Relaxed surfaces of CaMnTeO6 (P312)

Miller indices refer to the conventional cell with roughly a = 5.1 Å, c = 5.1 Å. A slab's termination, or an adsorbate's site, needn't be the most stable one. Unless it was free, the lattice is the bulk crystal's, which may come from another functional.

A (11-20) slab (20 Ca, 20 Mn, 120 O and 20 Te atoms), relaxed in r2SCAN+U with the first 60 atoms held:
180
Lattice="10.1047 0 0 0.0181 17.5123 0 0 0 27.0223" pbc="T T F"
O 1.808 3.101 11.634
O 4.339 7.479 11.634
O 6.87 11.857 11.634
O 9.4 16.236 11.634
O 6.985 0.109 11.936
O 4.17 1.736 11.913
O 9.516 4.487 11.936
O 6.701 6.114 11.913
O 1.942 8.865 11.936
O 9.231 10.492 11.913
O 4.473 13.243 11.936
O 1.657 14.87 11.913
O 2.136 0.46 12.561
O 9.425 2.087 12.584
O 4.667 4.838 12.561
O 1.851 6.465 12.584
O 7.198 9.216 12.561
O 4.382 10.843 12.584
O 9.728 13.594 12.561
O 6.913 15.221 12.584
O 7.063 3.452 12.863
O 9.594 7.831 12.863
O 2.02 12.209 12.863
O 4.551 16.587 12.863
Ca 0 0 13.511
Te 3.79 0.73 13.511
Mn 8.845 3.648 13.511
Ca 2.531 4.378 13.511
Te 6.321 5.108 13.511
Mn 1.271 8.026 13.511
Ca 5.061 8.756 13.511
Te 8.851 9.486 13.511
Mn 3.802 12.405 13.511
Ca 7.592 13.134 13.511
Te 1.277 13.864 13.511
Mn 6.333 16.783 13.511
O 5.595 0.912 14.159
O 8.126 5.29 14.159
O 0.552 9.668 14.159
O 3.083 14.046 14.159
O 0.383 3.925 14.438
O 2.914 8.303 14.438
O 5.444 12.681 14.438
O 7.975 17.059 14.438
O 3.198 2.298 14.461
O 5.729 6.676 14.461
O 8.26 11.054 14.461
O 0.686 15.432 14.461
O 8.454 2.649 15.086
O 5.638 4.276 15.109
O 0.88 7.027 15.086
O 8.169 8.654 15.109
O 3.411 11.405 15.086
O 0.595 13.032 15.109
O 5.941 15.783 15.086
O 3.126 17.41 15.109
O 0.746 1.263 15.389
O 3.276 5.642 15.389
O 5.807 10.02 15.389
O 8.338 14.398 15.389
O 2.202 0.481 7.464
O 4.733 4.859 7.464
O 7.263 9.237 7.464
O 9.794 13.615 7.464
O 9.393 2.07 7.615
O 1.819 6.448 7.615
O 4.35 10.827 7.615
O 6.881 15.205 7.615
O 6.994 3.283 7.824
O 9.524 7.66 7.824
O 1.951 12.039 7.824
O 4.481 16.416 7.824
Ca 0.04 0.102 8.496
Te 3.686 0.505 8.52
Mn 8.746 3.369 8.461
Ca 2.571 4.481 8.496
Te 6.217 4.884 8.52
Mn 1.172 7.748 8.46
Ca 5.102 8.858 8.496
Te 8.748 9.261 8.52
Mn 3.702 12.126 8.461
Ca 7.633 13.237 8.496
Te 1.174 13.64 8.52
Mn 6.233 16.504 8.46
O 5.508 0.88 8.917
O 8.039 5.258 8.918
O 0.465 9.636 8.917
O 2.995 14.014 8.918
O 3.18 2.217 9.364
O 0.347 3.874 9.357
O 5.71 6.596 9.363
O 2.878 8.252 9.357
O 8.241 10.973 9.364
O 5.409 12.63 9.357
O 0.667 15.352 9.363
O 7.94 17.008 9.357
O 8.399 2.63 10.116
O 0.825 7.009 10.116
O 3.356 11.386 10.116
O 5.887 15.765 10.116
O 5.594 4.198 10.167
O 8.125 8.576 10.167
O 0.551 12.954 10.167
O 3.081 17.332 10.167
O 0.732 1.248 10.37
O 3.263 5.626 10.371
O 5.794 10.004 10.37
O 8.324 14.382 10.371
Ca 6.267 2.1 10.944
Ca 8.798 6.478 10.945
Ca 1.224 10.856 10.944
Ca 3.755 15.234 10.945
Mn 2.522 1.461 10.995
Te 0.006 2.929 10.982
Mn 5.053 5.84 10.995
Te 2.536 7.307 10.982
Mn 7.584 10.217 10.995
Te 5.067 11.685 10.982
Mn 10.114 14.596 10.995
Te 7.598 16.063 10.982
Mn 2.523 1.464 16.027
Te 10.1 2.911 16.04
Mn 5.054 5.841 16.028
Te 2.526 7.289 16.04
Mn 7.584 10.22 16.027
Te 5.057 11.667 16.04
Mn 10.115 14.597 16.028
Te 7.588 16.045 16.04
Ca 6.37 2.277 16.077
Ca 8.901 6.655 16.078
Ca 1.327 11.033 16.077
Ca 3.857 15.411 16.078
O 1.814 3.121 16.652
O 4.345 7.499 16.652
O 6.876 11.877 16.652
O 9.406 16.256 16.652
O 6.973 0.165 16.907
O 4.216 1.814 16.855
O 9.504 4.543 16.906
O 6.746 6.192 16.855
O 1.93 8.921 16.907
O 9.277 10.57 16.855
O 4.461 13.299 16.906
O 1.703 14.948 16.855
O 2.196 0.516 17.658
O 9.451 2.143 17.665
O 4.727 4.894 17.659
O 1.878 6.521 17.665
O 7.257 9.273 17.658
O 4.408 10.899 17.665
O 9.788 13.65 17.659
O 6.939 15.277 17.665
O 7.047 3.543 18.105
O 9.578 7.922 18.106
O 2.004 12.3 18.105
O 4.535 16.678 18.106
Te 3.933 0.932 18.502
Ca 2.462 4.292 18.526
Te 6.463 5.309 18.502
Ca 4.993 8.67 18.526
Te 8.994 9.688 18.502
Ca 7.523 13.049 18.526
Te 1.42 14.065 18.502
Ca 10.055 17.426 18.526
Mn 9.037 3.873 18.562
Mn 1.463 8.253 18.562
Mn 3.993 12.629 18.562
Mn 6.524 17.009 18.562
O 5.708 1.058 19.199
O 8.238 5.435 19.199
O 0.664 9.814 19.199
O 3.195 14.191 19.199
O 0.381 3.96 19.408
O 2.912 8.34 19.408
O 5.442 12.716 19.408
O 7.973 17.096 19.408
O 3.213 2.23 19.557
O 5.743 6.608 19.558
O 8.274 10.987 19.557
O 0.7 15.364 19.558

A (2-1-13) slab (16 Ca, 16 Mn, 96 O and 16 Te atoms), relaxed in r2SCAN+U:
144
Lattice="8.7483 0 0 0 18.2178 0 0 0 26.2361" pbc="T T F"
O 4.571 16.494 7.2
O 0.024 6.98 7.424
O 6.149 6.357 7.825
O 7.114 15.419 7.833
O 1.889 15.695 7.842
Ca 0.018 4.806 7.864
O 2.485 6.253 7.885
O 7.22 0.01 8.374
Te 1.445 7.81 8.409
Mn 7.19 7.859 8.409
O 2.711 9.095 8.35
Te 6.003 16.869 8.359
Mn 3.078 17.014 8.437
O 2.166 0.267 8.581
O 6.058 9.071 8.556
O 8.731 9 8.816
O 0.084 13.599 8.93
O 4.29 4.435 9.027
Ca 4.08 1.87 9.142
Ca 8.625 11.314 9.106
O 7.075 4.177 9.187
O 6.174 13.187 9.181
O 2.796 13.387 9.224
O 4.604 17.938 9.185
O 1.607 4.161 9.273
Te 5.77 5.585 9.529
Mn 7.335 14.627 9.517
Te 1.514 14.784 9.479
Mn 2.866 5.565 9.603
Ca 0.255 0.002 10.015
O 4.307 6.734 10.027
O 7.171 6.904 9.99
O 0.002 15.851 10.012
O 6.004 15.899 10.001
O 1.514 6.912 10.073
O 2.701 16.233 10.079
Ca 4.389 9.19 10.18
O 8.697 2.371 10.504
O 4.332 11.491 10.478
O 5.905 2.164 10.641
O 1.582 11.282 10.612
O 7.076 11.138 10.691
O 2.672 2.138 10.783
Mn 2.894 12.675 10.938
Mn 7.219 3.482 10.989
Te 5.827 12.602 10.963
Te 1.391 3.508 11.109
O 5.938 4.857 11.302
O 7.199 13.906 11.324
O 1.628 14.035 11.292
O 2.723 4.87 11.379
O 8.656 4.65 11.504
O 4.373 13.762 11.487
Ca 4.353 16.141 11.667
Ca 8.677 7.017 11.865
O 8.716 9.38 11.913
O 7.068 0.031 11.984
O 4.278 0.301 11.957
O 2.734 9.165 12.023
O 1.606 0.076 12.079
O 5.993 9.11 12.065
Te 5.783 1.406 12.421
Te 1.433 10.542 12.397
Mn 7.253 10.488 12.449
Mn 2.871 1.419 12.537
O 7.083 2.801 12.741
O 2.685 11.952 12.736
O 5.971 11.865 12.758
O 1.571 2.806 12.875
O 8.694 11.645 12.929
O 4.335 2.546 12.994
Ca 0.025 14.011 13.041
Ca 4.4 4.911 13.198
O 8.709 16.376 13.246
O 4.32 7.277 13.31
O 5.945 16.116 13.364
O 7.06 6.97 13.503
O 1.597 7.057 13.481
O 2.709 16.121 13.499
Mn 7.245 17.503 13.702
Mn 2.879 8.434 13.79
Te 5.807 8.38 13.842
Te 1.409 17.516 13.819
O 5.981 0.628 14.161
O 1.619 9.812 14.175
O 7.108 9.757 14.217
O 8.652 0.403 14.282
O 2.694 0.673 14.255
O 4.342 9.542 14.326
Ca 4.303 11.905 14.375
Ca 8.728 2.781 14.572
O 4.282 14.272 14.735
O 8.747 5.16 14.753
O 6.002 4.887 14.948
O 2.825 5.016 14.916
O 1.563 14.065 14.937
O 7.097 14.052 14.861
Te 5.765 15.413 15.13
Mn 7.268 6.246 15.301
Te 1.453 6.32 15.276
Mn 2.845 15.44 15.25
O 2.702 7.784 15.548
O 7.046 16.784 15.457
O 5.956 7.64 15.627
O 1.531 16.758 15.599
O 4.323 16.551 15.736
O 8.707 7.431 15.761
Ca 0.015 9.732 16.059
Ca 4.629 0.702 16.225
O 7.075 2.689 16.161
O 1.63 3.023 16.239
O 4.377 3.07 16.227
O 2.797 12.018 16.249
O 5.888 12.009 16.167
O 8.681 12.188 16.212
Mn 7.24 13.357 16.636
Mn 2.961 4.295 16.722
Te 1.396 13.337 16.71
Te 5.888 4.138 16.761
O 7.171 5.535 17.015
O 5.981 14.761 16.966
O 0.23 0.984 17.055
O 1.8 5.735 17.059
Ca 4.251 7.608 17.134
O 2.701 14.745 17.052
Ca 8.454 17.052 17.097
O 8.664 14.487 17.212
O 4.458 5.323 17.309
O 4.357 9.922 17.424
O 6.54 0.437 17.659
O 1.684 9.851 17.683
Mn 7.452 1.908 17.803
Mn 2.816 11.063 17.83
Te 5.819 11.112 17.831
O 2.846 0.694 17.866
Te 1.628 2.053 17.881
O 7.085 9.827 17.889
O 6.263 3.227 18.397
O 2.74 3.503 18.406
O 1.775 12.565 18.415
O 6.859 12.669 18.354
Ca 4.393 14.116 18.376
O 4.398 11.942 18.815
O 0.197 2.429 19.039

A (3-1-21) slab (8 Ca, 8 Mn, 48 O and 8 Te atoms), relaxed in r2SCAN+U with the first 30 atoms held:
72
Lattice="7.1473 0 0 1.7761 9.9474 0 0 0 28.1" pbc="T T F"
Ca 3.578 0.637 11.705
O 7.222 6.99 11.662
O 1.693 4.223 11.767
O 3.494 6.336 11.982
Mn 5.358 6.734 11.967
O 2.073 9.493 12.224
O 5.065 8.455 12.733
Te 7.152 1.278 13.014
O 1.885 1.697 13.004
O 3.653 3.781 13.233
O 5.271 1.013 13.339
Ca 1.785 7.375 13.276
Mn 1.789 3.524 13.538
O 7.072 3.126 13.554
O 5.651 6.284 13.796
O 1.496 5.245 14.304
Te 5.358 8.016 14.586
O 7.239 8.435 14.575
O 7.231 0.571 14.805
Ca 5.363 4.166 14.848
O 3.478 7.751 14.91
Mn 5.367 0.315 15.11
O 5.279 9.864 15.125
O 2.082 3.074 15.367
O 5.074 2.035 15.876
O 3.669 5.225 16.147
Te 1.789 4.807 16.157
Ca 1.793 0.956 16.419
O 5.438 7.309 16.376
O 7.056 4.542 16.481
O 3.913 9.156 7.551
O 3.785 1.325 8.288
Te 1.947 0.824 8.406
O 5.315 3.576 8.459
O 7.184 0.684 8.631
O 1.768 2.738 8.565
O 7.408 6.293 8.747
Ca 3.564 7.136 8.75
Mn 3.754 3.115 8.865
O 3.258 4.919 9.567
Ca 7.116 3.792 9.87
Te 7.202 7.659 9.923
O 1.916 8.128 9.879
O 5.293 7.473 10.148
O 1.916 0.244 10.212
O 7.067 9.526 10.264
Mn 0.028 0.035 10.381
O 3.835 2.725 10.667
O 6.858 1.724 11.131
Te 3.559 4.489 11.433
O 5.449 4.917 11.368
O 1.696 6.648 16.711
Mn 3.575 7.048 16.696
O 7.435 9.767 16.914
O 3.271 8.797 17.369
Te 5.431 1.549 17.747
O 7.264 2.02 17.713
O 3.482 1.315 17.931
O 1.852 4.122 17.947
O 5.276 3.426 18.245
Mn 7.083 3.96 18.212
Ca 7.124 7.575 18.337
O 3.874 6.654 18.517
O 6.862 5.367 19.121
Te 3.474 8.481 19.228
Ca 3.609 4.379 19.357
O 5.335 0.866 19.503
O 5.326 8.693 19.568
Mn 3.446 0.879 19.715
O 1.618 0.344 19.766
O 1.859 7.909 19.84
O 3.273 2.415 20.407

A (21-31) slab (16 Ca, 16 Mn, 96 O and 16 Te atoms, net moment 0.9 μB), relaxed in r2SCAN+U with the first 52 atoms held:
144
Lattice="11.3048 0 0 4.5133 12.5781 0 0 0 27.6598" pbc="T T F"
Mn 12.428 4.668 11.618
Mn 9.032 10.957 11.618
O 8.15 4.826 11.995
O 4.754 11.115 11.995
O 10.06 0.931 12.078
O 6.665 7.22 12.078
O 1.234 1.083 12.224
O 9.143 7.372 12.224
O 11.064 3.52 12.293
O 7.668 9.809 12.293
Te 6.775 3.654 12.665
Te 14.684 9.943 12.665
O 2.487 4.03 12.787
O 10.396 10.319 12.787
Ca 3.385 1.828 12.927
Ca 11.294 8.117 12.927
O 12.182 5.909 13.043
O 8.786 12.198 13.043
Mn 11.299 0.002 13.189
Mn 7.904 6.291 13.189
O 7.021 0.16 13.566
O 5.536 2.554 13.649
O 3.625 6.449 13.566
O 13.445 8.843 13.649
O 8.014 2.706 13.796
O 4.619 8.995 13.796
O 6.54 5.143 13.864
O 14.449 11.432 13.864
Te 2.251 5.277 14.237
Te 10.16 11.566 14.237
O 9.267 5.654 14.358
O 5.872 11.943 14.358
Ca 10.166 3.451 14.498
Ca 6.77 9.74 14.498
O 11.054 1.243 14.615
O 7.658 7.532 14.615
Mn 6.775 1.625 14.76
Mn 3.38 7.914 14.76
O 2.497 1.783 15.138
O 10.406 8.072 15.138
O 12.317 4.178 15.22
O 8.921 10.467 15.22
O 5.412 0.477 15.435
O 3.49 4.329 15.367
O 13.321 6.766 15.435
O 11.399 10.618 15.367
Te 1.123 0.611 15.808
Te 9.032 6.9 15.808
O 8.139 0.988 15.93
O 4.743 7.277 15.93
Ca 5.642 5.074 16.07
Ca 13.551 11.363 16.07
O 11.384 2.356 7.399
O 7.988 8.622 7.395
Te 5.706 4.832 7.885
Te 13.616 11.123 7.888
O 13.007 5.228 8.112
O 9.603 11.512 8.113
Ca 2.188 3.029 8.347
O 3.173 0.981 8.355
Mn 10.326 1.558 8.423
O 11.087 7.274 8.355
Mn 6.937 7.847 8.435
Ca 10.104 9.317 8.351
O 8.906 0.204 8.731
O 5.517 6.497 8.725
O 4.445 3.845 8.842
O 12.356 10.131 8.843
O 6.014 1.511 8.883
O 13.927 7.801 8.886
O 7.048 4.112 8.971
O 14.958 10.401 8.974
Te 4.581 0.249 9.293
Te 12.493 6.538 9.294
O 0.286 0.785 9.666
O 8.195 7.075 9.662
O 9.905 2.703 9.924
O 6.51 8.987 9.92
Ca 9.12 4.932 9.955
Ca 5.723 11.231 9.951
Mn 5.688 2.864 10.065
Mn 13.599 9.154 10.065
O 11.246 5.517 10.446
O 7.848 11.806 10.448
O 1.388 3.168 10.468
O 9.293 9.456 10.467
O 4.381 1.802 10.695
O 2.361 5.725 10.708
O 12.292 8.092 10.696
O 10.269 12.012 10.706
Te 11.29 2.04 11.105
Te 7.896 8.326 11.112
O 7.058 2.366 11.246
O 3.665 8.655 11.25
Ca 7.865 0.144 11.28
Ca 4.473 6.43 11.278
O 5.444 4.258 11.43
O 13.354 10.548 11.434
O 6.541 2.893 16.162
O 14.45 9.188 16.158
Mn 2.244 3.249 16.292
Mn 10.143 9.533 16.293
O 9.356 3.355 16.696
O 7.803 5.818 16.761
O 5.946 9.681 16.759
O 4.389 12.107 16.807
O 10.309 6.028 16.941
O 6.88 12.265 16.931
O 0.882 2.121 16.976
O 8.772 8.441 16.968
Te 7.917 2.303 17.38
Te 4.489 8.571 17.386
Ca 4.477 0.474 17.511
Ca 12.367 6.725 17.526
O 3.543 2.597 17.556
O 11.428 8.884 17.582
O 1.977 4.558 17.681
O 9.837 10.848 17.686
Mn 5.621 11.177 17.913
Mn 9.183 4.819 17.989
O 6.559 1.281 18.348
O 3.163 7.547 18.362
O 9.085 1.2 18.544
O 7.776 3.736 18.602
O 4.855 4.674 18.57
O 5.682 7.556 18.563
O 4.293 10.055 18.564
O 12.737 10.953 18.599
Ca 11.274 2.226 19.047
Te 3.156 3.864 18.973
O 10.472 4.238 18.984
Te 11.025 10.164 18.98
O 8.753 6.348 19.147
Ca 7.884 8.482 19.073
O 6.964 10.709 19.156
Mn 7.723 0.127 19.272
Mn 4.368 6.407 19.294
O 5.525 12.415 19.325
O 6.805 11.981 19.849
O 2.224 2.699 19.998
O 10.055 9.027 20.007
O 3.021 5.418 20.093
O 10.869 11.729 20.075
O 7.94 6.301 20.167

A (11-21) slab (12 Ca, 12 Mn, 72 O and 12 Te atoms), relaxed in r2SCAN+U:
108
Lattice="8.7483 0 0 0 11.3048 0 0 0 28.9656" pbc="T T F"
O 7.082 2.774 7.502
O 1.657 2.969 7.589
O 4.341 3.349 7.79
Ca 8.743 4.555 7.81
O 8.744 8.476 7.809
O 1.787 6.319 7.928
O 7.147 6.293 7.97
Mn 2.863 2.64 8.698
Te 5.806 2.619 8.783
Mn 7.355 7.703 8.864
Te 1.381 7.803 8.904
O 4.415 1.609 9.587
O 1.668 9.567 9.638
O 7.135 9.582 9.682
O 2.792 4.033 9.898
O 6.008 4.114 9.919
Ca 8.705 0.048 10.022
O 8.724 7.225 10.048
O 4.351 9.79 10.012
O 1.639 1.804 10.057
O 7.073 1.841 10.088
O 8.74 4.105 10.11
Ca 4.361 5.737 10.107
O 5.925 7.399 10.077
O 2.824 7.45 10.122
Mn 2.961 9.109 11.025
Te 5.84 9.1 10.984
Te 1.456 3.375 11.136
Mn 7.293 3.422 11.149
Ca 4.397 1.122 12.034
O 2.728 10.755 11.957
O 6.038 10.75 11.99
O 1.615 5.029 12.128
O 7.152 5.038 12.139
O 4.373 8.447 12.103
O 8.721 2.679 12.153
O 8.736 10.85 12.245
O 1.64 8.535 12.322
O 7.116 8.543 12.34
O 2.76 2.838 12.445
O 5.993 2.858 12.42
O 4.359 5.178 12.376
Ca 8.741 6.804 12.37
Te 1.463 10.177 13.289
Mn 7.281 10.175 13.282
Mn 2.911 4.491 13.415
Te 5.825 4.495 13.433
O 7.134 0.525 14.233
O 1.614 0.526 14.269
O 2.753 6.147 14.347
O 8.736 9.485 14.316
O 6.007 6.166 14.379
O 4.354 0.649 14.479
Ca 8.741 2.246 14.484
O 4.355 3.844 14.488
Ca 4.38 7.899 14.483
O 6.007 9.632 14.588
O 2.753 9.65 14.62
O 1.614 3.967 14.698
O 7.134 3.968 14.734
O 8.737 6.313 14.651
Te 5.824 11.302 15.534
Mn 2.911 0.002 15.552
Te 1.463 5.62 15.678
Mn 7.281 5.623 15.684
O 5.993 1.635 16.547
O 2.759 1.654 16.521
O 1.64 7.262 16.645
O 7.116 7.255 16.626
Ca 8.74 8.993 16.597
O 4.359 10.62 16.591
O 8.736 4.948 16.722
O 8.721 1.813 16.815
O 1.615 10.769 16.839
O 7.152 10.76 16.828
Ca 4.397 3.37 16.933
O 4.373 7.35 16.864
O 2.728 5.042 17.01
O 6.038 5.047 16.977
Te 1.455 1.118 17.832
Mn 7.292 1.07 17.818
Mn 2.961 6.688 17.942
Te 5.84 6.698 17.983
O 2.824 8.347 18.844
O 8.74 0.387 18.857
O 1.639 2.688 18.91
O 7.072 2.651 18.88
Ca 8.705 4.444 18.944
O 5.925 8.398 18.89
O 8.724 8.572 18.919
Ca 4.361 10.06 18.859
O 6.007 0.378 19.047
O 4.351 6.008 18.955
O 2.791 0.459 19.069
O 1.668 6.229 19.329
O 7.135 6.215 19.285
O 4.415 2.883 19.381
Te 1.381 7.994 20.063
Mn 7.354 8.094 20.103
Te 5.805 1.873 20.184
Mn 2.862 1.852 20.269
O 1.787 9.478 21.038
O 7.146 9.503 20.998
O 4.34 1.142 21.177
O 8.744 7.321 21.158
Ca 8.743 11.241 21.157
O 1.656 1.522 21.378
O 7.08 1.717 21.466

A (21-31) slab (16 Ca, 16 Mn, 96 O and 16 Te atoms), relaxed in r2SCAN+U with the first 56 atoms held:
144
Lattice="11.3048 0 0 4.5133 12.5781 0 0 0 27.8892" pbc="T T F"
Ca 2.257 3.247 11.585
Ca 10.166 9.536 11.585
O 3.145 1.039 11.701
O 11.054 7.328 11.701
Mn 10.171 1.421 11.847
Mn 6.775 7.71 11.847
O 5.893 1.579 12.224
O 13.802 7.868 12.224
O 4.408 3.973 12.307
O 12.317 10.262 12.307
O 8.807 0.273 12.522
O 6.886 4.125 12.454
O 5.412 6.562 12.522
O 14.795 10.414 12.454
Te 4.519 0.407 12.895
Te 12.428 6.696 12.895
O 11.535 0.784 13.016
O 8.139 7.073 13.016
Ca 9.037 4.87 13.156
Ca 5.642 11.159 13.156
O 9.925 2.662 13.273
O 6.53 8.951 13.273
Mn 5.647 3.044 13.418
Mn 13.556 9.333 13.418
O 1.369 3.202 13.796
O 9.278 9.491 13.796
O 11.189 5.597 13.878
O 7.793 11.886 13.878
O 2.362 5.748 14.025
O 10.271 12.037 14.025
O 4.283 1.896 14.093
O 12.192 8.185 14.093
Te 11.299 2.03 14.466
Te 7.904 8.319 14.466
O 7.011 2.407 14.588
O 3.615 8.696 14.588
Ca 7.909 0.204 14.728
Ca 4.513 6.493 14.728
O 5.401 4.285 14.844
O 13.31 10.574 14.844
Mn 12.428 4.668 14.99
Mn 9.032 10.957 14.99
O 10.06 0.931 15.45
O 8.15 4.826 15.367
O 6.665 7.22 15.45
O 4.754 11.115 15.367
O 1.234 1.083 15.597
O 9.143 7.372 15.597
O 11.064 3.52 15.665
O 7.668 9.809 15.665
Te 6.775 3.654 16.037
Te 14.684 9.943 16.037
O 2.487 4.03 16.159
O 10.396 10.319 16.159
Ca 3.385 1.828 16.299
Ca 11.294 8.117 16.299
O 5.5 5.375 7.723
O 13.409 11.664 7.723
O 5.466 2.689 7.759
O 13.375 8.978 7.759
Te 3.705 1.62 8.022
Te 11.614 7.909 8.022
O 10.646 2.05 8.377
O 7.25 8.339 8.377
Mn 5.018 4.144 8.626
O 8.813 4.087 8.575
O 5.417 10.376 8.575
Mn 12.927 10.433 8.626
Ca 8.032 6.229 8.688
Ca 4.636 12.518 8.688
O 3.363 3.335 8.877
O 11.272 9.624 8.877
O 2.279 0.733 9.087
O 11.606 4.594 9.113
O 10.188 7.022 9.087
O 8.21 10.884 9.113
O 4.752 0.764 9.345
O 12.661 7.053 9.345
Te 10.193 3.38 9.601
Te 6.797 9.669 9.601
O 6.101 3.74 9.977
O 14.01 10.029 9.977
Ca 6.877 1.479 10.083
O 4.364 5.56 10.061
Ca 3.481 7.768 10.083
O 12.274 11.849 10.061
Mn 11.307 6.006 10.27
Mn 7.911 12.295 10.27
O 8.966 2.283 10.681
O 7.053 6.214 10.706
O 5.57 8.572 10.681
O 14.963 12.503 10.706
O 11.401 2.501 10.919
O 9.945 4.889 10.91
O 8.005 8.79 10.919
O 6.549 11.178 10.91
Te 5.647 5.077 11.35
Te 13.556 11.366 11.35
O 12.676 5.422 11.477
O 9.28 11.711 11.477
O 12.178 5.941 16.376
O 8.782 12.231 16.376
Mn 11.281 0.005 16.523
Mn 7.886 6.294 16.523
O 7.056 0.174 16.912
O 3.66 6.463 16.912
O 5.547 2.555 16.981
O 13.456 8.844 16.981
O 8.021 2.81 17.226
O 6.509 5.194 17.181
O 4.626 9.099 17.226
O 14.418 11.483 17.181
Te 2.273 5.392 17.59
Te 10.182 11.681 17.59
Ca 10.13 3.54 17.738
Ca 6.735 9.829 17.738
O 9.159 5.66 17.816
O 5.763 11.949 17.816
O 10.983 1.332 17.886
O 7.587 7.621 17.886
Mn 6.811 1.749 18.375
Mn 3.416 8.038 18.375
O 12.205 4.381 18.564
O 8.809 10.67 18.564
O 5.457 0.535 18.83
O 3.405 4.287 18.778
O 13.366 6.824 18.83
O 11.314 10.576 18.778
O 2.551 1.431 18.871
O 10.46 7.72 18.871
O 8.116 0.997 19.12
O 4.72 7.286 19.12
Te 0.827 0.653 19.213
Ca 5.599 5.137 19.225
Te 8.736 6.942 19.213
Ca 13.508 11.426 19.225
O 6.331 2.935 19.43
O 14.24 9.224 19.43
Mn 2.032 3.201 19.479
Mn 9.941 9.491 19.479
O 7.775 5.787 20.227
O 4.379 12.076 20.227
O 11.941 2.245 20.267
O 8.546 8.534 20.267

A (0001) slab with H2O added as an adsorbate (8 Ca, 2 H, 8 Mn, 49 O and 8 Te atoms), relaxed in r2SCAN+U with the first 22 atoms held:
75
Lattice="8.7483 0 0 0 10.1017 0 0 0 25.1338" pbc="T T F"
Ca 8.746 0.026 6.759
Ca 0.001 5.085 6.759
O 6.118 1.55 7.65
O 2.663 1.525 7.693
O 0 1.987 7.66
O 1.659 4.1 7.716
O 7.085 4.064 7.676
O 4.322 4.44 7.712
O 2.66 6.577 7.693
O 6.118 6.602 7.651
O 8.747 7.043 7.664
O 1.659 9.15 7.719
O 7.082 9.113 7.678
O 4.322 9.49 7.713
Te 5.787 0.007 8.738
Te 5.789 5.057 8.737
Mn 2.934 0.018 8.767
Te 1.493 2.522 8.821
Mn 7.263 2.509 8.766
Mn 2.935 5.068 8.766
Te 1.492 7.572 8.825
Mn 7.261 7.562 8.77
O 4.355 0.692 9.835
O 7.143 0.922 9.801
O 8.741 3.191 9.818
O 5.991 3.449 9.806
O 4.356 5.738 9.836
O 7.141 5.973 9.804
O 8.74 8.241 9.823
O 5.989 8.501 9.808
O 1.592 0.913 9.854
O 2.772 3.477 9.86
O 1.593 5.963 9.856
O 2.772 8.527 9.863
Ca 4.372 2.547 11.309
Ca 8.747 5.037 11.323
Ca 4.371 7.583 11.308
Ca 8.746 10.09 11.323
O 5.994 1.594 12.749
O 2.761 1.616 12.821
O 8.742 1.855 12.787
O 1.606 4.145 12.839
O 7.143 4.091 12.767
O 4.354 4.399 12.807
O 2.766 6.667 12.838
O 5.973 6.65 12.775
O 8.734 6.886 12.805
O 7.142 9.132 12.76
O 1.606 9.191 12.834
O 4.353 9.44 12.792
Mn 7.311 2.509 13.84
Te 5.857 5.044 13.813
Te 5.859 10.094 13.783
Mn 2.889 0.033 13.859
Te 1.421 2.534 13.9
Mn 2.885 5.077 13.876
Mn 7.307 7.547 13.865
Te 1.415 7.583 13.903
O 4.39 0.572 14.935
O 7.083 0.959 14.901
O 8.684 3.128 14.925
O 6.008 3.444 14.885
O 7.038 6.035 14.938
O 8.689 8.19 14.924
O 6.014 8.523 14.9
O 1.749 0.988 14.984
O 2.706 3.525 14.964
O 4.376 5.593 14.976
O 1.754 6.046 15
O 2.714 8.583 14.956
Ca 4.362 7.551 15.89
Ca 4.363 2.49 15.983
H 6.649 1.289 16.454
O 6.229 1.68 17.28
H 6.902 2.304 17.571

A (0001) slab with NH3 added as an adsorbate (8 Ca, 3 H, 8 Mn, 1 N, 48 O and 8 Te atoms), relaxed in r2SCAN+U with the first 22 atoms held:
76
Lattice="8.7483 0 0 0 10.1017 0 0 0 25.1338" pbc="T T F"
Ca 8.746 0.026 6.759
Ca 0.001 5.085 6.759
O 6.118 1.55 7.65
O 2.663 1.525 7.693
O 0 1.987 7.66
O 1.659 4.1 7.716
O 7.085 4.064 7.676
O 4.322 4.44 7.712
O 2.66 6.577 7.693
O 6.118 6.602 7.651
O 8.747 7.043 7.664
O 1.659 9.15 7.719
O 7.082 9.113 7.678
O 4.322 9.49 7.713
Te 5.787 0.007 8.738
Te 5.789 5.057 8.737
Mn 2.934 0.018 8.767
Te 1.493 2.522 8.821
Mn 7.263 2.509 8.766
Mn 2.935 5.068 8.766
Te 1.492 7.572 8.825
Mn 7.261 7.562 8.77
O 4.355 0.69 9.836
O 7.142 0.922 9.802
O 8.741 3.19 9.819
O 5.991 3.449 9.805
O 4.356 5.739 9.836
O 7.143 5.972 9.802
O 8.74 8.243 9.821
O 5.989 8.501 9.808
O 1.593 0.914 9.856
O 2.772 3.477 9.86
O 1.592 5.962 9.856
O 2.771 8.528 9.863
Ca 4.372 2.54 11.309
Ca 8.744 5.034 11.325
Ca 4.371 7.594 11.309
Ca 0.001 10.09 11.322
O 5.987 6.643 12.748
O 2.771 1.618 12.842
O 5.967 1.606 12.778
O 8.734 1.836 12.806
O 1.609 4.139 12.837
O 7.139 4.08 12.766
O 4.357 4.385 12.811
O 2.768 6.665 12.831
O 8.747 6.902 12.783
O 7.143 9.145 12.753
O 1.608 9.194 12.837
O 4.354 9.449 12.8
Te 5.863 5.048 13.799
Mn 7.311 7.554 13.831
Te 5.861 10.092 13.802
Mn 2.888 0.022 13.873
Te 1.415 2.531 13.904
Mn 7.306 2.498 13.869
Mn 2.89 5.083 13.869
Te 1.42 7.583 13.901
O 7.035 0.981 14.936
O 8.689 3.135 14.929
O 6.026 3.474 14.916
O 7.079 6.025 14.9
O 8.682 8.183 14.919
O 6.014 8.497 14.874
O 4.38 0.524 14.974
O 1.759 0.994 15.001
O 2.705 3.533 14.966
O 4.389 5.614 14.957
O 1.744 6.038 14.988
O 2.705 8.575 14.964
Ca 4.358 2.486 15.861
Ca 4.374 7.551 15.973
H 6.802 6.602 16.781
H 6.907 8.099 17.319
N 6.373 7.245 17.46
H 6.602 6.904 18.384
